Relaxed crystal structures

Zr3Fe4Si4 (Immm), relaxed in r2SCAN+rVV10:
{"group": "Immm", "cell": {"a": 3.897, "b": 6.476, "c": 12.756}, "sites": [["Zr", "2a", 0, 0, 0], ["Zr", "4j", 0.5, 0, 0.3739], ["Fe", "8l", 0, 0.3144, 0.3253], ["Si", "4h", 0, 0.1909, 0.5], ["Si", "4i", 0, 0, 0.2202]]}

Zr3Ti2Ga3 (P63/mcm), relaxed in r2SCAN+rVV10:
{"group": "P6_3/mcm", "cell": {"a": 7.907, "c": 5.47}, "sites": [["Zr", "6g", 0.244, 0, 0.25], ["Ti", "4d", "1/3", "2/3", 0], ["Ga", "6g", 0.5995, 0, 0.25]]}

ZrFeSi (Pnma), relaxed in r2SCAN+rVV10:
{"group": "Pnma", "cell": {"a": 6.587, "b": 3.647, "c": 7.638}, "sites": [["Zr", "4c", -0.0325, 0.25, 0.1771], ["Fe", "4c", 0.3698, 0.25, 0.9402], ["Si", "4c", 0.2347, 0.25, 0.6247]]}

ZrFeSi (Pnma), no spin, relaxed in r2SCAN+rVV10:
{"group": "Pnma", "cell": {"a": 6.433, "b": 3.995, "c": 6.831}, "sites": [["Zr", "4c", 0.0135, 0.25, 0.1971], ["Fe", "4c", 0.347, 0.25, 0.9383], ["Si", "4c", 0.2058, 0.25, 0.6063]]}

Zr2Fe3Al (P63/mmc), relaxed in r2SCAN+rVV10:
{"group": "P6_3/mmc", "cell": {"a": 5.038, "c": 8.262}, "sites": [["Zr", "4f", "1/3", "2/3", 0.0639], ["Fe", "6h", 0.8287, 0.6574, 0.25], ["Al", "2a", 0, 0, 0]]}

Zr2CoSi2 (C2/m), relaxed in r2SCAN+rVV10:
{"group": "C2/m", "cell": {"a": 9.825, "b": 3.903, "c": 9.431, "beta": 118.49}, "sites": [["Zr", "4i", 0.0012, 0, 0.1745], ["Zr", "4i", 0.1871, 0, 0.6007], ["Co", "4i", 0.2755, 0, 0.127], ["Si", "4i", 0.3549, 0, 0.9304], ["Si", "4i", 0.4876, 0, 0.6232]]}
